Relaxed structures from a DFT study of interstitial He at the coherent twin boundary on (111) in C (Fd-3m)

They can include metastable forms and reference structures, such as a clean host or a free molecule. Learned potentials proposed many of the starting structures, and made any amorphous part.

A guest at one site (C432He), relaxed in r2SCAN:
433
Lattice="7.5515 -4.3599 0 0 8.7197 0 0 0 37.0507" pbc="T T T"
C 3.776 -2.18 1.509
C 6.293 -2.18 1.509
C 0 0 1.509
C 2.517 0 1.509
C 5.034 0 1.509
C 1.259 2.18 1.509
C 3.776 2.18 1.509
C 6.293 2.18 1.509
C 0 4.36 1.509
C 2.517 4.36 1.509
C 5.034 4.36 1.509
C 1.259 6.54 1.509
C 5.035 -2.906 2.022
C 1.259 -0.727 2.022
C 3.776 -0.727 2.022
C 6.293 -0.726 2.022
C 0.001 1.454 2.022
C 2.517 1.454 2.023
C 5.034 1.454 2.022
C 1.259 3.633 2.023
C 3.776 3.633 2.023
C 6.293 3.634 2.022
C 0 5.813 2.022
C 2.517 5.813 2.022
C 5.035 -2.906 3.563
C 1.259 -0.727 3.563
C 3.776 -0.727 3.563
C 6.293 -0.726 3.563
C 0.001 1.454 3.563
C 2.517 1.453 3.565
C 5.034 1.454 3.563
C 1.259 3.633 3.565
C 3.776 3.633 3.565
C 6.294 3.634 3.563
C 0 5.814 3.563
C 2.517 5.813 3.563
C 6.295 -3.632 4.076
C 5.034 -1.453 4.077
C 1.259 0.726 4.077
C 3.776 0.726 4.077
C 6.292 0.728 4.076
C 0 2.907 4.077
C 2.517 2.907 4.08
C 5.035 2.907 4.077
C 1.258 5.087 4.077
C 3.776 5.087 4.077
C 0 7.267 4.077
C 2.517 7.265 4.076
C 6.295 -3.632 5.616
C 5.034 -1.453 5.619
C 7.55 -1.452 5.617
C 1.259 0.725 5.617
C 3.776 0.725 5.617
C 6.291 0.728 5.616
C 2.517 2.907 5.623
C 5.036 2.908 5.617
C 1.257 5.088 5.617
C 3.778 5.088 5.617
C 0 7.267 5.619
C 2.517 7.264 5.616
C 3.777 -2.18 6.133
C 6.293 -2.179 6.133
C 0.001 0 6.133
C 2.517 -0.006 6.128
C 5.034 0 6.133
C 7.546 0.003 6.128
C 1.256 2.178 6.133
C 3.779 2.178 6.133
C 6.293 2.181 6.133
C 2.517 4.364 6.133
C 5.04 4.363 6.128
C 1.258 6.54 6.133
C 3.778 -2.179 7.675
C 6.291 -2.178 7.675
C 2.517 -0.018 7.665
C 5.034 -0.002 7.675
C 7.536 0.009 7.665
C 1.244 2.172 7.669
C 3.791 2.172 7.669
C 6.295 2.182 7.675
C 2.517 4.377 7.669
C 5.05 4.369 7.665
C 1.256 6.54 7.675
C 0.001 8.718 7.675
C 5.038 -2.903 8.192
C 7.545 -2.91 8.193
C 3.777 -0.731 8.192
C 6.288 -0.725 8.192
C 2.517 1.406 8.179
C 5.041 1.45 8.193
C 7.548 1.457 8.192
C 6.298 3.635 8.192
C 1.218 3.657 8.179
C 3.817 3.657 8.179
C 2.517 5.82 8.193
C 1.257 7.988 8.192
He 2.517 2.907 8.977
C 5.038 -2.903 9.762
C 7.545 -2.91 9.762
C 3.777 -0.731 9.762
C 6.288 -0.725 9.762
C 2.517 1.406 9.776
C 5.041 1.45 9.762
C 7.548 1.457 9.762
C 6.298 3.635 9.762
C 1.218 3.657 9.776
C 3.817 3.657 9.775
C 2.517 5.82 9.762
C 1.257 7.988 9.762
C 3.778 -2.179 10.279
C 6.291 -2.178 10.279
C 2.517 -0.018 10.289
C 5.034 -0.002 10.279
C 7.536 0.009 10.289
C 1.244 2.172 10.286
C 3.791 2.172 10.286
C 6.295 2.182 10.279
C 2.517 4.377 10.286
C 5.05 4.369 10.289
C 1.256 6.54 10.279
C 0.001 8.718 10.279
C 3.777 -2.18 11.822
C 6.293 -2.179 11.822
C 0.001 -0.001 11.822
C 2.517 -0.006 11.827
C 5.034 -0.001 11.822
C 7.546 0.003 11.827
C 1.255 2.178 11.822
C 3.779 2.178 11.822
C 6.293 2.181 11.822
C 2.517 4.364 11.822
C 5.04 4.363 11.827
C 1.258 6.54 11.822
C 6.295 -3.632 12.339
C 5.034 -1.453 12.336
C 7.55 -1.452 12.337
C 1.258 0.725 12.337
C 3.776 0.725 12.337
C 6.291 0.728 12.339
C 2.517 2.907 12.331
C 5.036 2.908 12.337
C 1.257 5.088 12.337
C 3.778 5.088 12.337
C 0 7.267 12.336
C 2.517 7.264 12.339
C 6.294 -3.632 13.879
C 5.034 -1.453 13.877
C 1.259 0.726 13.878
C 3.776 0.726 13.877
C 6.292 0.728 13.879
C -0.001 2.907 13.878
C 2.517 2.907 13.875
C 5.035 2.907 13.878
C 1.258 5.087 13.878
C 3.776 5.087 13.878
C 0 7.267 13.877
C 2.517 7.265 13.879
C 5.035 -2.906 14.391
C 1.259 -0.727 14.391
C 3.776 -0.727 14.391
C 6.292 -0.726 14.391
C 0 1.454 14.392
C 2.517 1.453 14.39
C 5.034 1.454 14.392
C 1.259 3.633 14.39
C 3.776 3.633 14.39
C 6.293 3.634 14.391
C 0 5.813 14.391
C 2.517 5.813 14.392
C 5.035 -2.906 15.932
C 1.259 -0.727 15.932
C 3.776 -0.727 15.932
C 6.293 -0.726 15.932
C 0 1.454 15.932
C 2.517 1.454 15.931
C 5.034 1.454 15.932
C 1.259 3.633 15.931
C 3.776 3.633 15.931
C 6.293 3.633 15.932
C 0 5.813 15.932
C 2.517 5.813 15.932
C 3.776 -2.18 16.446
C 6.293 -2.18 16.446
C 0 0 16.446
C 2.517 0 16.445
C 5.034 0 16.446
C 1.259 2.18 16.445
C 3.776 2.18 16.445
C 6.293 2.18 16.446
C 0 4.36 16.445
C 2.517 4.36 16.445
C 5.034 4.36 16.445
C 1.259 6.54 16.446
C 3.776 -2.18 17.987
C 6.293 -2.18 17.987
C 0 0 17.987
C 2.517 0 17.986
C 5.034 0 17.987
C 1.259 2.18 17.986
C 3.776 2.18 17.986
C 6.293 2.18 17.987
C 0 4.36 17.986
C 2.517 4.36 17.986
C 5.034 4.36 17.986
C 1.259 6.54 17.987
C 6.293 -3.633 18.5
C 2.517 -1.453 18.5
C 5.034 -1.453 18.5
C 1.259 0.727 18.5
C 3.776 0.727 18.5
C 6.293 0.727 18.5
C 0 2.907 18.5
C 2.517 2.907 18.5
C 5.034 2.907 18.5
C 1.259 5.087 18.5
C 3.776 5.087 18.5
C 0 7.267 18.5
C 6.293 -3.633 20.041
C 2.517 -1.453 20.041
C 5.034 -1.453 20.041
C 1.259 0.727 20.041
C 3.776 0.727 20.041
C 6.293 0.727 20.041
C 0 2.907 20.041
C 2.517 2.907 20.041
C 5.034 2.907 20.041
C 1.259 5.087 20.041
C 3.776 5.087 20.041
C 0 7.267 20.041
C 5.034 -2.906 20.555
C 1.259 -0.727 20.555
C 3.776 -0.727 20.555
C 6.293 -0.727 20.555
C 0 1.453 20.555
C 2.517 1.453 20.555
C 5.034 1.453 20.555
C 1.259 3.633 20.555
C 3.776 3.633 20.555
C 6.293 3.633 20.555
C 0 5.813 20.555
C 2.517 5.813 20.555
C 5.034 -2.906 22.095
C 1.259 -0.727 22.095
C 3.776 -0.727 22.095
C 6.293 -0.727 22.095
C 0 1.453 22.095
C 2.517 1.453 22.095
C 5.034 1.453 22.095
C 1.259 3.633 22.095
C 3.776 3.633 22.095
C 6.293 3.633 22.095
C 0 5.813 22.095
C 2.517 5.813 22.095
C 3.776 -2.18 22.609
C 6.293 -2.18 22.609
C 0 0 22.609
C 2.517 0 22.609
C 5.034 0 22.609
C 1.259 2.18 22.609
C 3.776 2.18 22.609
C 6.293 2.18 22.609
C 0 4.36 22.609
C 2.517 4.36 22.609
C 5.034 4.36 22.609
C 1.259 6.54 22.609
C 3.776 -2.18 24.15
C 6.293 -2.18 24.15
C 0 0 24.15
C 2.517 0 24.15
C 5.034 0 24.15
C 1.259 2.18 24.15
C 3.776 2.18 24.15
C 6.293 2.18 24.15
C 0 4.36 24.15
C 2.517 4.36 24.15
C 5.034 4.36 24.15
C 1.259 6.54 24.15
C 6.293 -3.633 24.664
C 2.517 -1.453 24.664
C 5.034 -1.453 24.664
C 1.259 0.727 24.664
C 3.776 0.727 24.664
C 6.293 0.727 24.664
C 0 2.907 24.664
C 2.517 2.907 24.664
C 5.034 2.907 24.664
C 1.259 5.087 24.664
C 3.776 5.087 24.664
C 0 7.267 24.664
C 6.293 -3.633 26.203
C 2.517 -1.453 26.203
C 5.034 -1.453 26.203
C 1.259 0.727 26.203
C 3.776 0.727 26.203
C 6.293 0.727 26.203
C 0 2.907 26.203
C 2.517 2.907 26.203
C 5.034 2.907 26.203
C 1.259 5.087 26.203
C 3.776 5.087 26.203
C 0 7.267 26.203
C 5.034 -2.906 26.72
C 1.259 -0.726 26.72
C 3.776 -0.726 26.72
C 6.293 -0.726 26.72
C 0 1.453 26.72
C 2.517 1.453 26.72
C 5.034 1.453 26.72
C 1.259 3.633 26.72
C 3.776 3.633 26.72
C 6.293 3.633 26.72
C 0 5.813 26.72
C 2.517 5.813 26.72
C 5.034 -2.906 28.285
C 1.259 -0.726 28.285
C 3.776 -0.726 28.285
C 6.293 -0.726 28.285
C 0 1.453 28.285
C 2.517 1.453 28.285
C 5.034 1.453 28.285
C 1.259 3.633 28.285
C 3.776 3.633 28.285
C 6.293 3.633 28.285
C 0 5.813 28.285
C 2.517 5.813 28.285
C 6.293 -3.633 28.802
C 2.517 -1.453 28.802
C 5.034 -1.453 28.802
C 1.259 0.727 28.802
C 3.776 0.727 28.802
C 6.293 0.727 28.802
C 0 2.907 28.802
C 2.517 2.907 28.802
C 5.034 2.907 28.802
C 1.259 5.087 28.802
C 3.776 5.087 28.802
C 0 7.267 28.802
C 6.293 -3.633 30.342
C 2.517 -1.453 30.342
C 5.034 -1.453 30.342
C 1.259 0.727 30.342
C 3.776 0.727 30.342
C 6.293 0.727 30.342
C 0 2.907 30.342
C 2.517 2.907 30.342
C 5.034 2.907 30.342
C 1.259 5.087 30.342
C 3.776 5.087 30.342
C 0 7.267 30.342
C 3.776 -2.18 30.856
C 6.293 -2.18 30.856
C 0 0 30.856
C 2.517 0 30.856
C 5.034 0 30.856
C 1.259 2.18 30.856
C 3.776 2.18 30.856
C 6.293 2.18 30.856
C 0 4.36 30.856
C 2.517 4.36 30.856
C 5.034 4.36 30.856
C 1.259 6.54 30.856
C 3.776 -2.18 32.396
C 6.293 -2.18 32.396
C 0 0 32.396
C 2.517 0 32.396
C 5.034 0 32.396
C 1.259 2.18 32.396
C 3.776 2.18 32.396
C 6.293 2.18 32.396
C 0 4.36 32.396
C 2.517 4.36 32.396
C 5.034 4.36 32.396
C 1.259 6.54 32.396
C 5.034 -2.906 32.91
C 1.259 -0.726 32.91
C 3.776 -0.726 32.91
C 6.293 -0.726 32.91
C 0 1.454 32.91
C 2.517 1.454 32.91
C 5.035 1.454 32.91
C 1.259 3.633 32.91
C 3.776 3.633 32.91
C 6.293 3.633 32.91
C 0 5.813 32.91
C 2.517 5.813 32.91
C 5.034 -2.906 34.451
C 1.259 -0.726 34.451
C 3.776 -0.726 34.451
C 6.293 -0.726 34.451
C 0 1.454 34.451
C 2.517 1.454 34.451
C 5.035 1.454 34.451
C 1.259 3.633 34.451
C 3.776 3.633 34.451
C 6.293 3.633 34.451
C 0 5.813 34.451
C 2.517 5.813 34.451
C 6.293 -3.633 34.964
C 2.517 -1.453 34.964
C 5.035 -1.453 34.964
C 1.259 0.727 34.964
C 3.776 0.727 34.964
C 6.293 0.727 34.964
C 0 2.907 34.964
C 2.517 2.907 34.964
C 5.034 2.907 34.964
C 1.259 5.087 34.964
C 3.776 5.087 34.964
C 0 7.267 34.964
C 6.293 -3.633 36.505
C 2.517 -1.453 36.505
C 5.035 -1.453 36.505
C 1.259 0.727 36.505
C 3.776 0.727 36.505
C 6.293 0.727 36.505
C 0 2.907 36.505
C 2.517 2.907 36.505
C 5.034 2.907 36.505
C 1.259 5.087 36.505
C 3.776 5.087 36.505
C 0 7.267 36.505
C 3.776 -2.18 37.019
C 6.293 -2.18 37.019
C 0 0 37.019
C 2.517 0 37.019
C 5.034 0 37.019
C 1.259 2.18 37.019
C 3.776 2.18 37.019
C 6.293 2.18 37.019
C 0 4.36 37.019
C 2.517 4.36 37.019
C 5.034 4.36 37.019
C 1.259 6.54 37.019

A guest at one site (C432He), relaxed in r2SCAN:
433
Lattice="7.5515 -4.3599 0 0 8.7197 0 0 0 37.0507" pbc="T T T"
C 3.776 -2.18 1.507
C 6.294 -2.18 1.507
C 0.001 0 1.507
C 2.518 0 1.507
C 5.035 0 1.507
C 1.259 2.18 1.507
C 3.776 2.18 1.507
C 6.294 2.18 1.507
C 0.001 4.36 1.507
C 2.518 4.36 1.507
C 5.035 4.36 1.507
C 1.259 6.54 1.507
C 5.035 -2.907 2.02
C 1.259 -0.727 2.02
C 3.776 -0.727 2.02
C 6.293 -0.727 2.02
C 0.001 1.453 2.02
C 2.518 1.453 2.02
C 5.035 1.453 2.02
C 1.259 3.633 2.02
C 3.777 3.633 2.02
C 6.294 3.633 2.02
C 0.001 5.813 2.02
C 2.518 5.813 2.02
C 5.035 -2.907 3.561
C 1.259 -0.727 3.561
C 3.776 -0.727 3.561
C 6.293 -0.727 3.561
C 0.001 1.453 3.561
C 2.518 1.453 3.561
C 5.035 1.453 3.561
C 1.259 3.633 3.561
C 3.777 3.633 3.561
C 6.294 3.633 3.561
C 0.001 5.813 3.561
C 2.518 5.813 3.561
C 6.294 -3.633 4.074
C 2.518 -1.454 4.074
C 5.035 -1.453 4.074
C 1.259 0.726 4.074
C 3.777 0.726 4.074
C 6.294 0.727 4.074
C 0 2.907 4.074
C 2.518 2.907 4.074
C 5.036 2.907 4.074
C 1.259 5.086 4.074
C 3.777 5.086 4.074
C 0.001 7.266 4.074
C 6.294 -3.633 5.615
C 5.035 -1.454 5.615
C 1.259 0.726 5.614
C 3.777 0.726 5.614
C 6.294 0.727 5.615
C -0.001 2.907 5.614
C 2.518 2.907 5.614
C 5.036 2.907 5.614
C 1.259 5.086 5.615
C 3.777 5.086 5.615
C 0.001 7.266 5.615
C 2.518 7.265 5.614
C 3.776 -2.181 6.129
C 6.293 -2.18 6.129
C 0 0 6.129
C 2.518 -0.002 6.126
C 5.036 0 6.129
C 1.257 2.181 6.126
C 3.778 2.181 6.126
C 6.294 2.18 6.129
C 0 4.36 6.129
C 2.518 4.36 6.129
C 5.036 4.36 6.129
C 1.259 6.539 6.129
C 3.777 -2.181 7.669
C 6.292 -2.18 7.669
C 2.518 -0.004 7.662
C 5.036 -0.001 7.669
C 1.256 2.182 7.662
C 3.779 2.182 7.662
C 6.295 2.18 7.669
C 0 4.361 7.669
C 2.518 4.361 7.669
C 5.036 4.361 7.669
C 1.259 6.539 7.669
C 0 8.719 7.669
C 5.035 -2.907 8.188
C 7.549 -2.907 8.184
C 3.778 -0.729 8.184
C 6.293 -0.727 8.188
C 2.518 1.453 8.166
C 5.038 1.453 8.184
C 1.258 3.636 8.184
C 3.778 3.636 8.184
C 6.294 3.633 8.188
C 0.001 5.813 8.188
C 2.518 5.813 8.188
C 1.257 7.99 8.184
C 2.518 1.453 9.697
C 5.035 -2.907 9.757
C 7.543 -2.903 9.75
C 3.778 -0.737 9.75
C 6.29 -0.725 9.757
C 5.044 1.457 9.75
C 1.251 3.639 9.75
C 3.785 3.639 9.75
C 6.297 3.635 9.757
C 0.001 5.813 9.757
C 2.518 5.809 9.757
C 1.258 7.983 9.75
C 6.288 -2.178 10.275
C 0.003 0.001 10.275
C 2.518 -0.035 10.252
C 5.033 0.001 10.275
C 7.548 0.004 10.275
C 1.229 2.197 10.252
C 3.806 2.197 10.252
C 6.299 2.182 10.274
C 2.518 4.357 10.275
C 5.04 4.364 10.275
C 1.258 6.534 10.275
C 3.778 6.534 10.275
He 2.518 1.453 11.302
C 6.287 -2.179 11.82
C 2.518 -0.054 11.837
C 5.043 -0.005 11.823
C 7.548 0.005 11.82
C 1.213 2.207 11.838
C 3.823 2.207 11.837
C 6.3 2.181 11.82
C 2.518 4.369 11.823
C 5.039 4.365 11.82
C 7.544 4.355 11.823
C 1.257 6.533 11.82
C 3.779 6.533 11.82
C 6.291 -3.631 12.335
C 5.035 -1.457 12.335
C 7.532 -1.442 12.342
C 6.296 0.729 12.335
C 5.055 2.918 12.342
C 1.256 5.088 12.335
C 3.78 5.088 12.335
C 2.518 7.243 12.342
C 0.001 7.263 12.335
C 1.231 0.71 12.356
C 3.805 0.71 12.356
C 2.518 2.939 12.356
C 6.293 -3.633 13.879
C 5.035 -1.455 13.879
C 7.547 -1.45 13.884
C 1.252 0.723 13.886
C 3.783 0.723 13.885
C 6.295 0.727 13.879
C 2.518 2.914 13.885
C 5.041 2.91 13.884
C 1.258 5.087 13.879
C 3.778 5.087 13.879
C 0.001 7.265 13.879
C 2.518 7.26 13.884
C 5.035 -2.907 14.394
C 7.549 -2.906 14.397
C 3.777 -0.73 14.397
C 6.292 -0.726 14.396
C 2.518 1.453 14.39
C 5.039 1.454 14.397
C 1.257 3.636 14.397
C 3.779 3.636 14.397
C 6.296 3.634 14.396
C 0.001 5.813 14.394
C 2.518 5.811 14.396
C 1.259 7.989 14.397
C 5.035 -2.907 15.936
C 7.551 -2.906 15.936
C 3.777 -0.729 15.936
C 6.292 -0.726 15.937
C 2.518 1.453 15.933
C 5.037 1.454 15.936
C 1.258 3.634 15.936
C 3.778 3.634 15.936
C 6.295 3.634 15.937
C 0.001 5.813 15.936
C 2.518 5.811 15.937
C 1.259 7.991 15.936
C 3.776 -2.181 16.45
C 6.293 -2.18 16.45
C 0.001 0 16.45
C 2.518 -0.001 16.448
C 5.035 0 16.45
C 1.259 2.18 16.448
C 3.777 2.18 16.448
C 6.294 2.18 16.45
C 0 4.36 16.45
C 2.518 4.359 16.45
C 5.036 4.36 16.45
C 1.259 6.539 16.45
C 3.776 -2.181 17.99
C 6.293 -2.18 17.99
C 0.001 0 17.99
C 2.518 0 17.989
C 5.035 0 17.99
C 1.259 2.18 17.989
C 3.776 2.18 17.989
C 6.294 2.18 17.99
C 0 4.36 17.99
C 2.518 4.359 17.99
C 5.035 4.36 17.99
C 1.259 6.539 17.99
C 6.294 -3.633 18.504
C 2.518 -1.454 18.503
C 5.035 -1.453 18.504
C 1.259 0.727 18.503
C 3.776 0.727 18.503
C 6.294 0.727 18.504
C 0.001 2.906 18.503
C 2.518 2.906 18.503
C 5.035 2.906 18.503
C 1.259 5.086 18.504
C 3.777 5.086 18.504
C 0.001 7.266 18.504
C 6.294 -3.633 20.044
C 2.518 -1.453 20.044
C 5.035 -1.453 20.044
C 1.259 0.727 20.044
C 3.776 0.727 20.044
C 6.294 0.727 20.044
C 0.001 2.906 20.044
C 2.518 2.906 20.044
C 5.035 2.906 20.044
C 1.259 5.086 20.044
C 3.776 5.086 20.044
C 0.001 7.266 20.044
C 5.035 -2.907 20.557
C 1.259 -0.727 20.557
C 3.776 -0.727 20.557
C 6.294 -0.727 20.557
C 0.001 1.453 20.557
C 2.518 1.453 20.557
C 5.035 1.453 20.557
C 1.259 3.633 20.557
C 3.776 3.633 20.557
C 6.294 3.633 20.557
C 0.001 5.813 20.557
C 2.518 5.813 20.557
C 5.035 -2.907 22.098
C 1.259 -0.727 22.098
C 3.776 -0.727 22.098
C 6.294 -0.727 22.098
C 0.001 1.453 22.098
C 2.518 1.453 22.098
C 5.035 1.453 22.098
C 1.259 3.633 22.098
C 3.776 3.633 22.098
C 6.294 3.633 22.098
C 0.001 5.813 22.098
C 2.518 5.813 22.098
C 3.776 -2.18 22.611
C 6.294 -2.18 22.611
C 0.001 0 22.611
C 2.518 0 22.611
C 5.035 0 22.611
C 1.259 2.18 22.611
C 3.776 2.18 22.611
C 6.294 2.18 22.611
C 0.001 4.36 22.611
C 2.518 4.36 22.611
C 5.035 4.36 22.611
C 1.259 6.54 22.611
C 3.776 -2.18 24.152
C 6.294 -2.18 24.152
C 0.001 0 24.152
C 2.518 0 24.152
C 5.035 0 24.152
C 1.259 2.18 24.152
C 3.776 2.18 24.152
C 6.294 2.18 24.152
C 0.001 4.36 24.152
C 2.518 4.36 24.152
C 5.035 4.36 24.152
C 1.259 6.54 24.152
C 6.294 -3.633 24.665
C 2.518 -1.453 24.665
C 5.035 -1.453 24.665
C 1.259 0.726 24.665
C 3.776 0.726 24.665
C 6.294 0.726 24.665
C 0.001 2.906 24.665
C 2.518 2.906 24.665
C 5.035 2.906 24.665
C 1.259 5.086 24.665
C 3.776 5.086 24.665
C 0.001 7.266 24.665
C 6.294 -3.633 26.204
C 2.518 -1.453 26.204
C 5.035 -1.453 26.204
C 1.259 0.726 26.204
C 3.776 0.726 26.204
C 6.294 0.726 26.204
C 0.001 2.906 26.204
C 2.518 2.906 26.204
C 5.035 2.906 26.204
C 1.259 5.086 26.204
C 3.776 5.086 26.204
C 0.001 7.266 26.204
C 5.035 -2.907 26.721
C 1.259 -0.727 26.721
C 3.776 -0.727 26.721
C 6.294 -0.727 26.721
C 0.001 1.453 26.721
C 2.518 1.453 26.721
C 5.035 1.453 26.721
C 1.259 3.633 26.721
C 3.776 3.633 26.721
C 6.294 3.633 26.721
C 0.001 5.813 26.721
C 2.518 5.813 26.721
C 5.035 -2.907 28.286
C 1.259 -0.727 28.286
C 3.776 -0.727 28.286
C 6.294 -0.727 28.286
C 0.001 1.453 28.286
C 2.518 1.453 28.286
C 5.035 1.453 28.286
C 1.259 3.633 28.286
C 3.776 3.633 28.286
C 6.294 3.633 28.286
C 0.001 5.813 28.286
C 2.518 5.813 28.286
C 6.294 -3.633 28.803
C 2.518 -1.453 28.803
C 5.035 -1.453 28.803
C 1.259 0.726 28.803
C 3.776 0.726 28.803
C 6.294 0.726 28.803
C 0.001 2.906 28.803
C 2.518 2.906 28.803
C 5.035 2.906 28.803
C 1.259 5.086 28.803
C 3.776 5.086 28.803
C 0.001 7.266 28.803
C 6.294 -3.633 30.342
C 2.518 -1.453 30.342
C 5.035 -1.453 30.342
C 1.259 0.727 30.342
C 3.776 0.727 30.342
C 6.294 0.727 30.342
C 0.001 2.906 30.342
C 2.518 2.906 30.342
C 5.035 2.906 30.342
C 1.259 5.086 30.342
C 3.776 5.086 30.342
C 0.001 7.266 30.342
C 3.776 -2.18 30.856
C 6.294 -2.18 30.856
C 0.001 0 30.856
C 2.518 0 30.856
C 5.035 0 30.856
C 1.259 2.18 30.856
C 3.776 2.18 30.856
C 6.294 2.18 30.856
C 0.001 4.36 30.856
C 2.518 4.36 30.856
C 5.035 4.36 30.856
C 1.259 6.54 30.856
C 3.776 -2.18 32.396
C 6.294 -2.18 32.396
C 0.001 0 32.396
C 2.518 0 32.396
C 5.035 0 32.396
C 1.259 2.18 32.396
C 3.776 2.18 32.396
C 6.294 2.18 32.396
C 0.001 4.36 32.396
C 2.518 4.36 32.396
C 5.035 4.36 32.396
C 1.259 6.54 32.396
C 5.035 -2.907 32.909
C 1.259 -0.727 32.909
C 3.776 -0.727 32.909
C 6.294 -0.727 32.909
C 0.001 1.453 32.909
C 2.518 1.453 32.909
C 5.035 1.453 32.909
C 1.259 3.633 32.909
C 3.776 3.633 32.909
C 6.294 3.633 32.909
C 0.001 5.813 32.909
C 2.518 5.813 32.909
C 5.035 -2.907 34.45
C 1.259 -0.727 34.45
C 3.776 -0.727 34.45
C 6.294 -0.727 34.45
C 0.001 1.453 34.45
C 2.518 1.453 34.45
C 5.035 1.453 34.45
C 1.259 3.633 34.45
C 3.776 3.633 34.45
C 6.294 3.633 34.45
C 0.001 5.813 34.45
C 2.518 5.813 34.45
C 6.294 -3.633 34.963
C 2.518 -1.453 34.963
C 5.035 -1.453 34.963
C 1.259 0.727 34.963
C 3.776 0.727 34.963
C 6.294 0.727 34.963
C 0.001 2.906 34.963
C 2.518 2.906 34.963
C 5.035 2.906 34.963
C 1.259 5.086 34.963
C 3.776 5.086 34.963
C 0.001 7.266 34.963
C 6.294 -3.633 36.504
C 2.518 -1.453 36.504
C 5.035 -1.453 36.504
C 1.259 0.727 36.504
C 3.776 0.727 36.504
C 6.294 0.727 36.504
C 0.001 2.906 36.504
C 2.518 2.906 36.504
C 5.035 2.906 36.504
C 1.259 5.086 36.504
C 3.776 5.086 36.504
C 0.001 7.266 36.504
C 3.776 -2.18 37.017
C 6.294 -2.18 37.017
C 0.001 0 37.017
C 2.518 0 37.017
C 5.035 0 37.017
C 1.259 2.18 37.017
C 3.776 2.18 37.017
C 6.294 2.18 37.017
C 0.001 4.36 37.017
C 2.518 4.36 37.017
C 5.035 4.36 37.017
C 1.259 6.54 37.017
